Relaxed point defects in LiAlO2 (Fd-3m)

Each is one defect in a periodic cell, named by the atoms that it adds and removes. Nearby atoms may have rearranged, and its site needn't be the most stable one. Unless it was free, the lattice is the bulk crystal's, which may come from another functional.

One interstitial H atom (Al4HLi4O8, net moment 1 μB), relaxed in r2SCAN with the lattice free:
17
Lattice="4.04 0 -4.04 -4.04 -4.04 0 0 4.04 -4.04" pbc="T T T"
H 1.042 0.972 -7.095
Li 0.005 2.009 -6.058
Al 2.055 3.999 -6.082
O -0.085 -0.155 -5.968
O 2.169 2.1 -5.968
O -0.085 -1.94 -4.182
O -1.871 -0.155 -4.182
Al 0.029 -0.041 -4.068
Li -1.962 2.009 -4.092
Al 2.055 1.985 -4.068
Li 0.005 3.976 -4.092
O 1.961 0.053 -3.974
O 0.122 1.892 -3.974
O -2.079 -2.148 -2.136
O 0.122 0.053 -2.136
Li -1.962 -0.064 -2.018
Al 0.029 1.985 -2.042
